Relaxed structures: Cmc21 WP2(010) on Imma BaAg2(011)

9 cells of WP2(010) on 5 of BaAg2(011), with [100] along [31-1]; the film is strained by +3.2% and −2.4% in the plane and +0.0% along its normal. The learned potential PET-MAD placed the film on the substrate, for up to three pairs of terminations. DFT then relaxed up to 6 Å on each side of the interface, with the rest of the substrate held and the rest of the film rigid, and the same atoms of each slab alone.

The interface (40 Ag, 20 Ba, 108 P and 54 W atoms), relaxed in r2SCAN+rVV10:
222
Lattice="-7.4243 -5.7813 0 9.8991 -11.5626 0 0 0 40.32" pbc="T T F"
Ba 2.477 -15.16 6.668
Ba 0.002 -9.379 6.668
Ba 4.951 -9.379 6.668
Ba -2.473 -3.597 6.668
Ba 2.477 -3.597 6.668
Ag 2.479 -11.672 7.103
Ag 7.428 -11.672 7.103
Ag -4.946 -5.891 7.103
Ag 0.004 -5.891 7.103
Ag 4.953 -5.891 7.103
Ag 0.004 -12.781 7.72
Ag 4.954 -12.781 7.72
Ag -2.471 -6.999 7.72
Ag 2.479 -6.999 7.72
Ag 0.004 -1.218 7.72
Ag 4.953 -15.309 9.027
Ag -2.471 -9.527 9.027
Ag 2.478 -9.527 9.027
Ag 7.428 -9.527 9.027
Ag 0.003 -3.746 9.027
Ag 2.478 -16.361 10.007
Ag 0.003 -10.58 10.007
Ag 4.952 -10.58 10.007
Ag -2.472 -4.798 10.007
Ag 2.478 -4.798 10.007
Ba 2.472 -12.921 10.126
Ba 7.422 -12.921 10.126
Ba -4.952 -7.14 10.126
Ba -0.002 -7.14 10.126
Ba 4.947 -7.14 10.126
Ba 2.494 -9.603 12.348
Ag 2.502 -6.313 12.324
Ba -4.798 -3.889 12.428
Ba 0.086 -3.906 12.512
Ba 7.186 -9.677 12.563
Ag -0.086 -0.233 12.571
Ag 0.027 -11.929 12.703
Ba -2.522 -9.643 12.754
Ag -2.462 -6.217 12.799
Ag 4.915 -12.021 12.938
Ag -5.178 -7.31 13.349
Ag 0.08 -7.444 13.401
Ag 4.976 -7.27 13.518
Ag 7.453 -12.993 13.737
Ag 2.464 -14.871 14.155
Ag 2.463 -12.123 14.328
Ag -2.16 -4.039 14.724
Ag 0.331 -9.995 14.891
Ag 4.423 -9.711 14.887
Ag -4.035 -5.958 15.316
Ag -4.592 -8.829 15.642
Ba 2.534 -6.598 15.619
Ag 6.497 -11.207 15.757
Ag 0.248 -3.909 16.015
Ba -0.117 -0.416 16.076
Ba -0.2 -13.164 16.221
Ag -2.324 -10.314 16.156
Ba 5.12 -14.395 16.276
Ba -1.344 -7.181 16.386
Ag 2.491 -10.674 16.681
P -4.032 -6.187 17.876
P 2.647 -14.105 17.979
P 5.28 -11.991 17.988
P -0.502 -10.154 18.002
P 7.66 -10.186 18.012
P 1.92 -8.349 18.048
P 4.452 -6.395 18.014
P -1.367 -4.402 18.005
P 1.175 -2.535 18.067
W 3.155 -12.035 19.267
W -2.604 -10.102 19.3
W 2.346 -6.271 19.328
W -5.944 -6.229 19.349
W -3.466 -4.286 19.326
W -0.944 -2.412 19.331
P 3.936 -15.335 19.375
W 0.661 -13.962 19.383
P 6.429 -13.426 19.368
P 0.672 -11.516 19.362
P 8.935 -11.511 19.361
W 5.648 -10.081 19.364
P 3.138 -9.588 19.413
W -0.123 -8.182 19.386
P -2.651 -7.636 19.354
P 5.638 -7.642 19.401
P -0.142 -5.738 19.384
P 2.329 -3.832 19.398
P 2.343 -13.458 21.073
P 4.775 -11.544 21.061
P -0.988 -9.625 21.084
P 7.283 -9.632 21.122
P 1.531 -7.691 21.101
P 3.978 -5.755 21.061
P -4.275 -5.747 21.061
P -1.796 -3.833 21.073
P 0.671 -1.93 21.088
W 7.29 -12.057 21.249
W -4.25 -8.193 21.246
W -1.782 -6.274 21.245
W 2.341 -15.911 21.262
W 4.813 -13.965 21.258
W -0.957 -12.047 21.269
W 1.519 -10.138 21.264
W 3.996 -8.192 21.279
W 0.696 -4.356 21.267
P 1.241 -12.269 22.484
P 3.708 -10.336 22.491
P -2.069 -8.406 22.484
P 6.185 -8.404 22.501
P 0.412 -6.488 22.489
P -5.363 -4.552 22.484
P 2.894 -4.557 22.482
P -2.888 -2.628 22.482
P -0.416 -0.707 22.483
P 1.67 -15.187 23.596
P 4.145 -13.26 23.596
P -1.63 -11.333 23.596
P 6.62 -11.333 23.596
P 0.845 -9.406 23.596
P -4.929 -7.479 23.596
P 3.32 -7.479 23.596
P -2.454 -5.552 23.596
P 0.02 -3.625 23.596
W 1.944 -13.026 24.768
W 4.418 -11.099 24.768
W -1.356 -9.172 24.768
W 6.893 -9.172 24.768
W 1.119 -7.245 24.768
W -4.656 -5.318 24.768
W 3.594 -5.318 24.768
W -2.181 -3.39 24.768
W 0.294 -1.463 24.768
P 2.755 -16.364 25.048
P 5.23 -14.437 25.048
P -0.545 -12.509 25.048
P 7.705 -12.509 25.048
P 1.93 -10.582 25.048
P -3.844 -8.655 25.048
P 4.405 -8.655 25.048
P -1.369 -6.728 25.048
P 1.105 -4.801 25.048
P 1.106 -14.437 26.592
P 3.581 -12.509 26.592
P -2.194 -10.582 26.592
P 6.056 -10.582 26.592
P 0.281 -8.655 26.592
P -5.493 -6.728 26.592
P 2.756 -6.728 26.592
P -3.018 -4.801 26.592
P -0.544 -2.874 26.592
W 3.591 -14.955 26.87
W 6.065 -13.028 26.87
W 0.291 -11.101 26.87
W 8.54 -11.101 26.87
W 2.766 -9.174 26.87
W -3.009 -7.246 26.87
W 5.24 -7.247 26.87
W -0.534 -5.319 26.87
W 1.941 -3.392 26.87
P 0.015 -13.264 28.044
P 2.49 -11.337 28.044
P -3.284 -9.41 28.044
P 4.965 -9.41 28.044
P -0.81 -7.483 28.044
P -6.584 -5.556 28.044
P 1.665 -5.556 28.044
P -4.109 -3.629 28.044
P -1.635 -1.702 28.044
P 2.889 -14.189 29.16
P 5.363 -12.262 29.16
P -0.411 -10.335 29.16
P 7.838 -10.335 29.16
P 2.064 -8.408 29.16
P -3.711 -6.48 29.16
P 4.539 -6.48 29.16
P -1.236 -4.553 29.16
P 1.239 -2.626 29.16
W 0.696 -13.995 30.374
W 3.171 -12.068 30.374
W -2.604 -10.14 30.374
W 5.646 -10.14 30.374
W -0.129 -8.213 30.374
W -5.903 -6.286 30.374
W 2.346 -6.286 30.374
W -3.429 -4.359 30.374
W -0.954 -2.432 30.374
P 3.989 -15.415 30.543
P 6.464 -13.488 30.543
P 0.689 -11.56 30.543
P 8.938 -11.56 30.543
P 3.164 -9.633 30.543
P -2.611 -7.706 30.543
P 5.639 -7.706 30.543
P -0.136 -5.779 30.543
P 2.339 -3.852 30.543
W 2.358 -15.925 32.279
W 4.833 -13.998 32.279
P 2.34 -13.453 32.314
W -0.942 -12.071 32.279
W 7.307 -12.071 32.279
P 4.814 -11.526 32.314
W 1.533 -10.144 32.279
P -0.96 -9.599 32.314
P 7.289 -9.599 32.314
W -4.242 -8.217 32.279
W 4.008 -8.217 32.279
P 1.515 -7.672 32.314
W -1.767 -6.29 32.279
P -4.26 -5.745 32.314
P 3.989 -5.745 32.314
W 0.708 -4.363 32.279
P -1.785 -3.818 32.314
P 0.69 -1.891 32.314
P 1.139 -12.143 33.667
P 3.614 -10.216 33.667
P -2.161 -8.289 33.667
P 6.088 -8.289 33.667
P 0.314 -6.362 33.667
P -5.461 -4.435 33.667
P 2.789 -4.435 33.667
P -2.986 -2.508 33.667
P -0.511 -0.581 33.667

The strained slab of Cmc21 WP2(010) alone (108 P and 54 W atoms), relaxed in r2SCAN+rVV10:
162
Lattice="-7.4243 -5.7813 0 9.8991 -11.5626 0 0 0 28.8" pbc="T T F"
P 2.795 -14.107 6.576
P 5.27 -12.179 6.576
P -0.505 -10.252 6.576
P 7.745 -10.252 6.576
P 1.97 -8.325 6.576
P -3.804 -6.398 6.576
P 4.445 -6.398 6.576
P -1.329 -4.471 6.576
P 1.145 -2.544 6.576
W 0.702 -13.996 7.887
W 3.177 -12.069 7.887
W -2.598 -10.142 7.887
W 5.651 -10.142 7.887
W -0.123 -8.215 7.887
W -5.898 -6.288 7.887
W 2.352 -6.288 7.887
W -3.423 -4.36 7.887
W -0.948 -2.433 7.887
P 3.961 -15.381 7.997
P 6.436 -13.454 7.997
P 0.661 -11.527 7.997
P 8.911 -11.527 7.997
P 3.136 -9.6 7.997
P -2.638 -7.673 7.997
P 5.611 -7.673 7.997
P -0.163 -5.745 7.997
P 2.311 -3.818 7.997
P 2.303 -13.46 9.652
P 4.778 -11.533 9.652
P -0.997 -9.606 9.652
P 7.252 -9.606 9.652
P 1.478 -7.679 9.652
P -4.297 -5.752 9.652
P 3.953 -5.752 9.652
P -1.822 -3.825 9.652
P 0.653 -1.898 9.652
W 2.328 -15.902 9.85
W 4.803 -13.975 9.85
W -0.972 -12.048 9.85
W 7.278 -12.048 9.85
W 1.503 -10.121 9.85
W -4.271 -8.194 9.85
W 3.978 -8.194 9.85
W -1.797 -6.267 9.85
W 0.678 -4.34 9.85
P 1.224 -12.259 11.071
P 3.699 -10.332 11.071
P -2.076 -8.405 11.071
P 6.173 -8.405 11.071
P 0.399 -6.478 11.071
P -5.376 -4.55 11.071
P 2.874 -4.551 11.071
P -2.901 -2.623 11.071
P -0.426 -0.696 11.071
P 1.654 -15.181 12.177
P 4.129 -13.253 12.177
P -1.646 -11.326 12.177
P 6.604 -11.326 12.177
P 0.829 -9.399 12.177
P -4.945 -7.472 12.177
P 3.304 -7.472 12.177
P -2.47 -5.545 12.177
P 0.004 -3.618 12.177
W 1.928 -13.019 13.349
W 4.402 -11.092 13.349
W -1.372 -9.165 13.349
W 6.877 -9.165 13.349
W 1.103 -7.238 13.349
W -4.672 -5.311 13.349
W 3.577 -5.311 13.349
W -2.197 -3.384 13.349
W 0.278 -1.456 13.349
P 2.739 -16.357 13.628
P 5.214 -14.43 13.628
P -0.561 -12.502 13.628
P 7.689 -12.502 13.628
P 1.914 -10.575 13.628
P -3.86 -8.648 13.628
P 4.389 -8.648 13.628
P -1.385 -6.721 13.628
P 1.089 -4.794 13.628
P 1.09 -14.43 15.173
P 3.565 -12.503 15.173
P -2.21 -10.575 15.173
P 6.04 -10.575 15.173
P 0.265 -8.648 15.173
P -5.509 -6.721 15.173
P 2.74 -6.721 15.173
P -3.034 -4.794 15.173
P -0.56 -2.867 15.173
W 3.575 -14.948 15.451
W 6.049 -13.021 15.451
W 0.275 -11.094 15.451
W 8.524 -11.094 15.451
W 2.75 -9.167 15.451
W -3.025 -7.24 15.451
W 5.224 -7.24 15.451
W -0.55 -5.312 15.451
W 1.925 -3.385 15.451
P -0.001 -13.257 16.624
P 2.474 -11.33 16.624
P -3.3 -9.403 16.624
P 4.949 -9.403 16.624
P -0.826 -7.476 16.624
P -6.6 -5.549 16.624
P 1.649 -5.549 16.624
P -4.125 -3.622 16.624
P -1.651 -1.695 16.624
P 2.873 -14.182 17.74
P 5.347 -12.255 17.74
P -0.427 -10.328 17.74
P 7.822 -10.328 17.74
P 2.048 -8.401 17.74
P -3.727 -6.473 17.74
P 4.523 -6.473 17.74
P -1.252 -4.546 17.74
P 1.223 -2.619 17.74
W 0.68 -13.988 18.955
W 3.155 -12.061 18.955
W -2.62 -10.133 18.955
W 5.63 -10.133 18.955
W -0.145 -8.206 18.955
W -5.919 -6.279 18.955
W 2.33 -6.279 18.955
W -3.445 -4.352 18.955
W -0.97 -2.425 18.955
P 3.973 -15.408 19.124
P 6.448 -13.481 19.124
P 0.673 -11.554 19.124
P 8.922 -11.554 19.124
P 3.148 -9.627 19.124
P -2.627 -7.699 19.124
P 5.623 -7.699 19.124
P -0.152 -5.772 19.124
P 2.323 -3.845 19.124
W 2.342 -15.919 20.859
W 4.817 -13.992 20.859
P 2.323 -13.446 20.895
W -0.958 -12.064 20.859
W 7.291 -12.064 20.859
P 4.798 -11.519 20.895
W 1.517 -10.137 20.859
P -0.976 -9.592 20.895
P 7.273 -9.592 20.895
W -4.258 -8.21 20.859
W 3.992 -8.21 20.859
P 1.499 -7.665 20.895
W -1.783 -6.283 20.859
P -4.276 -5.738 20.895
P 3.973 -5.738 20.895
W 0.692 -4.356 20.859
P -1.801 -3.811 20.895
P 0.674 -1.884 20.895
P 1.123 -12.136 22.248
P 3.598 -10.209 22.248
P -2.177 -8.282 22.248
P 6.072 -8.282 22.248
P 0.298 -6.355 22.248
P -5.477 -4.428 22.248
P 2.773 -4.428 22.248
P -3.002 -2.501 22.248
P -0.527 -0.574 22.248
